Relaxed structures from a DFT study of these cases:
- interstitial Mo in CoSi2 (Fm-3m)
- off-center Mo on Co's site in CoSi2 (Fm-3m)
- Mo on Si's site in CoSi2 (Fm-3m)

They can include metastable forms and reference structures, such as a clean host or a free molecule. Learned potentials proposed many of the starting structures, and made any amorphous part.

A periodic cell (Co64MoSi128), relaxed in r2SCAN:
193
Lattice="0 10.632 10.632 10.632 0 10.632 10.632 10.632 0" pbc="T T T"
Co 2.658 2.658 0.003
Co 7.974 7.974 -0.001
Si 1.233 1.233 1.233
Si 4.083 4.083 1.233
Si 6.655 6.655 1.332
Si 9.293 9.293 1.332
Co 2.658 0.003 2.658
Co 0.003 2.658 2.658
Mo 2.658 2.658 2.658
Co 5.313 2.658 2.658
Co 2.658 5.313 2.658
Si 6.669 3.986 3.986
Si 9.303 6.645 3.987
Si 3.986 6.669 3.986
Si 6.655 6.655 3.984
Si 6.645 9.303 3.987
Si 9.293 9.293 3.984
Si 11.962 9.279 3.986
Si 9.279 11.962 3.986
Si 4.083 1.233 4.083
Si 1.233 4.083 4.083
Si 4.083 4.083 4.083
Si 11.865 11.865 4.083
Co 2.658 2.658 5.313
Co 5.34 5.34 5.34
Co 10.63 5.318 5.318
Co 7.974 7.974 5.317
Co 5.318 10.63 5.318
Co 10.608 10.608 5.34
Si 9.303 3.987 6.645
Si 9.303 6.645 6.645
Si 11.961 6.645 6.645
Si 3.987 9.303 6.645
Si 6.645 9.303 6.645
Si 6.645 11.961 6.645
Si 6.655 1.332 6.655
Si 3.986 3.986 6.669
Si 6.655 3.984 6.655
Si 1.332 6.655 6.655
Si 3.984 6.655 6.655
Si 6.659 6.659 6.659
Si 9.289 9.289 6.659
Si 11.964 9.293 6.655
Si 14.616 9.293 6.655
Si 9.293 11.964 6.655
Si 11.962 11.962 6.669
Si 14.618 11.962 6.669
Si 9.293 14.616 6.655
Si 11.962 14.618 6.669
Co 7.974 -0.001 7.974
Co 7.974 5.317 7.974
Co -0.001 7.974 7.974
Co 5.317 7.974 7.974
Co 10.631 7.974 7.974
Co 15.949 7.974 7.974
Co 7.974 10.631 7.974
Co 13.29 10.632 7.976
Co 10.632 13.29 7.976
Co 15.948 13.29 7.976
Co 7.974 15.949 7.974
Co 13.29 15.948 7.976
Si 9.293 1.332 9.293
Si 6.645 3.987 9.303
Si 9.293 3.984 9.293
Si 11.962 3.986 9.279
Si 3.987 6.645 9.303
Si 6.645 6.645 9.303
Si 9.289 6.659 9.289
Si 11.964 6.655 9.293
Si 14.616 6.655 9.293
Si 1.332 9.293 9.293
Si 3.984 9.293 9.293
Si 6.659 9.289 9.289
Si 9.303 9.303 9.303
Si 11.961 9.303 9.303
Si 14.619 9.303 9.303
Si 17.277 9.303 9.303
Si 3.986 11.962 9.279
Si 6.655 11.964 9.293
Si 9.303 11.961 9.303
Si 11.961 11.961 9.309
Si 14.619 11.961 9.309
Si 17.277 11.961 9.303
Si 6.655 14.616 9.293
Si 9.303 14.619 9.303
Si 11.961 14.619 9.309
Si 14.619 14.619 9.309
Si 9.303 17.277 9.303
Si 11.961 17.277 9.303
Co 5.318 5.318 10.63
Co 10.608 5.34 10.608
Co 7.974 7.974 10.631
Co 13.29 7.976 10.632
Co 5.34 10.608 10.608
Co 10.63 10.63 10.63
Co 15.95 10.63 10.63
Co 7.976 13.29 10.632
Co 13.29 13.29 10.634
Co 18.603 13.29 10.632
Co 10.63 15.95 10.63
Co 13.29 18.603 10.632
Si 11.865 4.083 11.865
Si 4.083 11.865 11.865
Si 9.279 3.986 11.962
Si 6.645 6.645 11.961
Si 9.293 6.655 11.964
Si 11.962 6.669 11.962
Si 14.618 6.669 11.962
Si 3.986 9.279 11.962
Si 6.655 9.293 11.964
Si 9.303 9.303 11.961
Si 11.961 9.309 11.961
Si 14.619 9.309 11.961
Si 17.277 9.303 11.961
Si 6.669 11.962 11.962
Si 9.309 11.961 11.961
Si 11.961 11.961 11.961
Si 14.619 11.961 11.961
Si 17.27 11.961 11.961
Si 19.911 11.962 11.962
Si 6.669 14.618 11.962
Si 9.309 14.619 11.961
Si 11.961 14.619 11.961
Si 14.619 14.619 11.961
Si 17.27 14.619 11.961
Si 9.303 17.277 11.961
Si 11.961 17.27 11.961
Si 14.619 17.27 11.961
Si 11.962 19.911 11.962
Co 10.632 7.976 13.29
Co 15.948 7.976 13.29
Co 7.976 10.632 13.29
Co 13.29 10.634 13.29
Co 18.603 10.632 13.29
Co 10.634 13.29 13.29
Co 15.946 13.29 13.29
Co 7.976 15.948 13.29
Co 13.29 15.946 13.29
Co 18.603 15.948 13.29
Co 10.632 18.603 13.29
Co 15.948 18.603 13.29
Si 9.293 6.655 14.616
Si 11.962 6.669 14.618
Si 6.655 9.293 14.616
Si 9.303 9.303 14.619
Si 11.961 9.309 14.619
Si 14.619 9.309 14.619
Si 6.669 11.962 14.618
Si 9.309 11.961 14.619
Si 11.961 11.961 14.619
Si 14.619 11.961 14.619
Si 17.27 11.961 14.619
Si 9.309 14.619 14.619
Si 11.961 14.619 14.619
Si 14.619 14.619 14.619
Si 17.27 14.619 14.619
Si 19.911 14.618 14.618
Si 11.961 17.27 14.619
Si 14.619 17.27 14.619
Si 17.277 17.277 14.619
Si 14.618 19.911 14.618
Co 7.974 7.974 15.949
Co 13.29 7.976 15.948
Co 10.63 10.63 15.95
Co 7.976 13.29 15.948
Co 13.29 13.29 15.946
Co 18.603 13.29 15.948
Co 15.95 15.95 15.95
Co 13.29 18.603 15.948
Co 21.24 15.972 15.972
Co 15.972 21.24 15.972
Si 9.303 9.303 17.277
Si 11.961 9.303 17.277
Si 9.303 11.961 17.277
Si 11.961 11.961 17.27
Si 14.619 11.961 17.27
Si 11.961 14.619 17.27
Si 14.619 14.619 17.27
Si 17.277 14.619 17.277
Si 14.619 17.277 17.277
Si 17.277 17.277 17.277
Si 19.921 17.29 17.29
Si 17.29 19.921 17.29
Co 13.29 10.632 18.603
Co 10.632 13.29 18.603
Co 15.948 13.29 18.603
Co 13.29 15.948 18.603
Si 11.962 11.962 19.911
Si 14.618 14.618 19.911
Si 17.29 17.29 19.921
Si 19.921 19.921 19.921
Co 15.972 15.972 21.24
Co 21.24 21.24 21.24

A periodic cell (Co63MoSi128), relaxed in r2SCAN:
192
Lattice="0 10.632 10.632 10.632 0 10.632 10.632 10.632 0" pbc="T T T"
Si 3.983 3.971 1.315
Si 6.658 6.669 1.307
Si 9.319 9.436 1.313
Si 1.624 1.404 1.624
Co 10.632 8.055 2.622
Co 10.632 13.222 2.603
Co 2.652 5.299 2.652
Co 5.302 7.951 2.653
Co 7.874 10.598 2.758
Si 4.027 1.363 4.027
Si 1.315 3.971 3.983
Si 3.99 3.986 3.99
Si 6.656 4.008 3.976
Si 3.981 6.627 3.981
Si 6.648 6.636 3.984
Si 9.325 6.669 3.974
Si 6.602 9.241 4.03
Si 9.288 9.303 4.012
Si 11.976 9.303 4.012
Si 9.286 11.943 4.072
Si 11.978 11.943 4.072
Co 5.316 5.317 5.316
Co 2.653 7.951 5.302
Co 7.979 7.951 5.33
Co 5.316 10.628 5.316
Co 10.632 10.621 5.343
Co 7.979 13.306 5.333
Co 13.285 13.306 5.333
Co 10.632 15.941 5.313
Si 6.605 1.363 6.605
Si 6.642 3.986 6.642
Si 9.317 3.971 6.649
Si 3.984 6.636 6.648
Si 4.03 9.241 6.602
Si 3.976 4.008 6.656
Si 6.651 6.627 6.651
Si 9.307 6.634 6.654
Si 11.956 6.634 6.654
Si 1.307 6.669 6.658
Si 6.652 9.297 6.652
Si 9.3 9.289 6.657
Si 11.964 9.289 6.657
Si 14.612 9.297 6.652
Si 6.651 11.963 6.651
Si 9.304 11.968 6.671
Si 11.96 11.968 6.671
Si 14.613 11.963 6.651
Si 9.302 14.634 6.661
Si 11.961 14.634 6.661
Co 2.758 10.598 7.874
Co 7.979 5.299 7.979
Co 5.33 7.951 7.979
Co 10.632 7.967 7.98
Co 7.977 10.63 7.977
Co 13.287 10.63 7.977
Co 5.333 13.306 7.979
Co 10.632 13.303 7.983
Co 15.931 13.306 7.979
Co 7.991 15.979 7.991
Co 13.273 15.979 7.991
Si 9.007 1.404 9.007
Si 6.649 3.971 9.317
Si 9.304 4.01 9.304
Si 11.96 4.01 9.304
Si 6.654 6.634 9.307
Si 9.302 6.646 9.302
Si 11.962 6.646 9.302
Si 14.61 6.634 9.307
Si 3.974 6.669 9.325
Si 4.012 9.303 9.288
Si 6.657 9.289 9.3
Si 9.306 9.301 9.306
Si 11.958 9.301 9.306
Si 14.607 9.289 9.3
Si 17.252 9.303 9.288
Si 1.313 9.436 9.319
Si 4.072 11.943 9.286
Si 17.192 11.943 9.286
Si 6.671 11.968 9.304
Si 9.306 11.965 9.306
Si 11.958 11.965 9.306
Si 14.593 11.968 9.304
Si 6.661 14.634 9.302
Si 9.311 14.64 9.311
Si 11.953 14.64 9.311
Si 14.603 14.634 9.302
Si 9.31 17.319 9.31
Si 11.954 17.319 9.31
Mo 10.632 0.733 10.632
Co 10.632 5.316 10.632
Co 7.98 7.967 10.632
Co 13.284 7.967 10.632
Co 2.622 8.055 10.632
Co 18.642 8.055 10.632
Co 5.343 10.621 10.632
Co 10.632 10.634 10.632
Co 15.921 10.621 10.632
Co 2.603 13.222 10.632
Co 18.661 13.222 10.632
Co 7.983 13.303 10.632
Co 13.28 13.303 10.632
Co 5.313 15.941 10.632
Co 15.951 15.941 10.632
Co 10.632 15.982 10.632
Si 17.281 14.603 11.947
Si 14.606 17.301 11.939
Si 11.945 20.068 11.945
Si 9.304 4.01 11.96
Si 11.96 4.01 11.96
Si 6.654 6.634 11.956
Si 9.302 6.646 11.962
Si 11.962 6.646 11.962
Si 14.61 6.634 11.956
Si 4.012 9.303 11.976
Si 6.657 9.289 11.964
Si 9.306 9.301 11.958
Si 11.958 9.301 11.958
Si 14.607 9.289 11.964
Si 17.252 9.303 11.976
Si 4.072 11.943 11.978
Si 17.192 11.943 11.978
Si 6.671 11.968 11.96
Si 9.306 11.965 11.958
Si 11.958 11.965 11.958
Si 14.593 11.968 11.96
Si 6.661 14.634 11.961
Si 9.311 14.64 11.953
Si 11.953 14.64 11.953
Si 14.603 14.634 11.961
Si 9.31 17.319 11.954
Si 11.954 17.319 11.954
Si 19.639 12.036 12.256
Co 10.632 7.967 13.284
Co 7.977 10.63 13.287
Co 13.287 10.63 13.287
Co 5.333 13.306 13.285
Co 10.632 13.303 13.28
Co 15.931 13.306 13.285
Co 18.611 15.931 13.284
Co 7.991 15.979 13.273
Co 13.273 15.979 13.273
Co 15.962 18.582 13.285
Co 13.39 21.23 13.39
Si 9.307 6.634 14.61
Si 11.956 6.634 14.61
Si 6.652 9.297 14.612
Si 9.3 9.289 14.607
Si 11.964 9.289 14.607
Si 14.612 9.297 14.612
Si 6.651 11.963 14.613
Si 9.304 11.968 14.593
Si 11.96 11.968 14.593
Si 14.613 11.963 14.613
Si 9.302 14.634 14.603
Si 11.961 14.634 14.603
Si 14.608 14.64 14.608
Si 17.274 14.617 14.622
Si 19.949 14.603 14.615
Si 11.939 17.301 14.606
Si 14.616 17.267 14.616
Si 17.283 17.259 14.613
Si 17.236 11.995 14.659
Si 14.662 19.873 14.662
Co 10.632 10.621 15.921
Co 7.979 13.306 15.931
Co 13.285 13.306 15.931
Co 15.948 15.948 15.948
Co 18.611 18.582 15.934
Co 15.948 21.26 15.948
Co 10.632 15.941 15.951
Co 13.285 18.582 15.962
Si 9.286 11.943 17.192
Si 11.978 11.943 17.192
Si 14.659 11.995 17.236
Si 17.234 19.873 17.234
Si 9.288 9.303 17.252
Si 11.976 9.303 17.252
Si 11.947 14.603 17.281
Si 14.622 14.617 17.274
Si 17.288 14.64 17.288
Si 14.613 17.259 17.283
Si 17.28 17.267 17.28
Si 19.957 17.301 17.29
Co 18.506 21.23 18.506
Co 10.632 8.055 18.642
Co 13.284 15.931 18.611
Co 15.934 18.582 18.611
Co 10.632 13.222 18.661
Si 12.256 12.036 19.639
Si 14.615 14.603 19.949
Si 17.29 17.301 19.957
Si 19.951 20.068 19.951

A periodic cell (Co64MoSi127), relaxed in r2SCAN:
192
Lattice="0 10.632 10.632 10.632 0 10.632 10.632 10.632 0" pbc="T T T"
Co 5.325 5.325 -0.001
Co 7.965 7.965 -0.001
Mo 1.329 1.329 1.329
Si 3.998 3.998 1.324
Si 6.645 6.645 1.334
Si 9.292 9.292 1.324
Co 5.322 2.661 2.661
Co 2.661 5.322 2.661
Co 7.975 5.315 2.659
Co 5.315 7.975 2.659
Co 10.629 7.968 2.661
Co 7.968 10.629 2.661
Si 3.998 1.324 3.998
Si 1.324 3.998 3.998
Si 3.984 3.984 3.984
Si 6.648 3.99 3.99
Si 3.99 6.648 3.99
Si 6.645 6.645 3.984
Si 9.3 6.642 3.99
Si 6.642 9.3 3.99
Si 9.306 9.306 3.984
Si 11.966 9.292 3.998
Si 9.292 11.966 3.998
Si 11.961 11.961 4.024
Co 5.325 -0.001 5.325
Co 2.661 2.661 5.322
Co 7.975 2.659 5.315
Co -0.001 5.325 5.325
Co 5.317 5.317 5.317
Co 10.631 5.315 5.315
Co 2.659 7.975 5.315
Co 7.973 7.973 5.317
Co 13.291 7.965 5.325
Co 5.315 10.631 5.315
Co 10.629 10.629 5.322
Co 7.965 13.291 5.325
Si 6.645 1.334 6.645
Si 3.99 3.99 6.648
Si 6.645 3.984 6.645
Si 9.3 3.99 6.642
Si 1.334 6.645 6.645
Si 3.984 6.645 6.645
Si 6.645 6.645 6.645
Si 9.306 6.645 6.645
Si 11.956 6.645 6.645
Si 3.99 9.3 6.642
Si 6.645 9.306 6.645
Si 9.3 9.3 6.648
Si 11.96 9.3 6.65
Si 14.617 9.305 6.644
Si 6.645 11.956 6.645
Si 9.3 11.96 6.65
Si 14.622 11.962 6.65
Si 9.305 14.617 6.644
Si 11.962 14.622 6.65
Si 11.961 11.961 6.652
Co 7.965 -0.001 7.965
Co 5.315 2.659 7.975
Co 10.629 2.661 7.968
Co 2.659 5.315 7.975
Co 7.973 5.317 7.973
Co 13.291 5.325 7.965
Co -0.001 7.965 7.965
Co 5.317 7.973 7.973
Co 10.631 7.975 7.975
Co 15.946 7.976 7.976
Co 2.661 10.629 7.968
Co 7.975 10.631 7.975
Co 13.289 10.633 7.973
Co 5.325 13.291 7.965
Co 10.633 13.289 7.973
Co 7.976 15.946 7.976
Si 9.292 1.324 9.292
Si 6.642 3.99 9.3
Si 9.306 3.984 9.306
Si 11.966 3.998 9.292
Si 3.99 6.642 9.3
Si 6.645 6.645 9.306
Si 9.3 6.648 9.3
Si 11.96 6.65 9.3
Si 14.617 6.644 9.305
Si 1.324 9.292 9.292
Si 3.984 9.306 9.306
Si 6.648 9.3 9.3
Si 9.303 9.303 9.303
Si 11.962 9.303 9.303
Si 14.618 9.304 9.304
Si 17.277 9.305 9.305
Si 3.998 11.966 9.292
Si 6.65 11.96 9.3
Si 9.303 11.962 9.303
Si 11.961 11.961 9.304
Si 14.619 11.96 9.303
Si 17.272 11.962 9.3
Si 6.644 14.617 9.305
Si 9.304 14.618 9.304
Si 11.96 14.619 9.303
Si 14.618 14.618 9.303
Si 9.305 17.277 9.305
Si 11.962 17.272 9.3
Co 7.968 2.661 10.629
Co 5.315 5.315 10.631
Co 10.629 5.322 10.629
Co 2.661 7.968 10.629
Co 7.975 7.975 10.631
Co 13.289 7.973 10.633
Co 5.322 10.629 10.629
Co 10.633 10.633 10.633
Co 15.949 10.633 10.633
Co 7.973 13.289 10.633
Co 13.289 13.289 10.633
Co 10.633 15.949 10.633
Si 9.292 3.998 11.966
Si 11.961 4.024 11.961
Si 6.645 6.645 11.956
Si 9.3 6.65 11.96
Si 14.622 6.65 11.962
Si 11.961 6.652 11.961
Si 3.998 9.292 11.966
Si 6.65 9.3 11.96
Si 9.303 9.303 11.962
Si 11.961 9.304 11.961
Si 14.619 9.303 11.96
Si 17.272 9.3 11.962
Si 4.024 11.961 11.961
Si 6.652 11.961 11.961
Si 9.304 11.961 11.961
Si 11.961 11.961 11.961
Si 14.617 11.961 11.961
Si 17.27 11.961 11.961
Si 19.898 11.961 11.961
Si 6.65 14.622 11.962
Si 9.303 14.619 11.96
Si 11.961 14.617 11.961
Si 14.619 14.619 11.962
Si 17.272 14.622 11.96
Si 9.3 17.272 11.962
Si 11.961 17.27 11.961
Si 14.622 17.272 11.96
Si 11.961 19.898 11.961
Co 7.965 5.325 13.291
Co 5.325 7.965 13.291
Co 10.633 7.973 13.289
Co 7.973 10.633 13.289
Co 13.289 10.633 13.289
Co 10.633 13.289 13.289
Co 15.949 13.289 13.289
Co 21.255 13.299 13.299
Co 13.289 15.949 13.289
Co 13.299 21.255 13.299
Si 9.305 6.644 14.617
Si 11.962 6.65 14.622
Si 6.644 9.305 14.617
Si 9.304 9.304 14.618
Si 11.96 9.303 14.619
Si 14.618 9.303 14.618
Si 6.65 11.962 14.622
Si 9.303 11.96 14.619
Si 11.961 11.961 14.617
Si 14.619 11.962 14.619
Si 17.272 11.96 14.622
Si 9.303 14.618 14.618
Si 11.962 14.619 14.619
Si 14.618 14.618 14.618
Si 17.277 14.617 14.617
Si 19.922 14.631 14.631
Si 11.96 17.272 14.622
Si 14.617 17.277 14.617
Si 17.277 17.277 14.628
Si 14.631 19.922 14.631
Co 7.976 7.976 15.946
Co 10.633 10.633 15.949
Co 13.289 13.289 15.949
Co 15.946 15.946 15.946
Si 9.305 9.305 17.277
Si 11.962 9.3 17.272
Si 9.3 11.962 17.272
Si 11.961 11.961 17.27
Si 14.622 11.96 17.272
Si 11.96 14.622 17.272
Si 14.617 14.617 17.277
Si 17.277 14.628 17.277
Si 14.628 17.277 17.277
Si 17.277 17.277 17.277
Si 19.926 17.277 17.277
Si 17.277 19.926 17.277
Si 11.961 11.961 19.898
Si 14.631 14.631 19.922
Si 17.277 17.277 19.926
Si 19.922 19.922 19.922
Co 13.299 13.299 21.255
Co 21.255 21.255 21.255
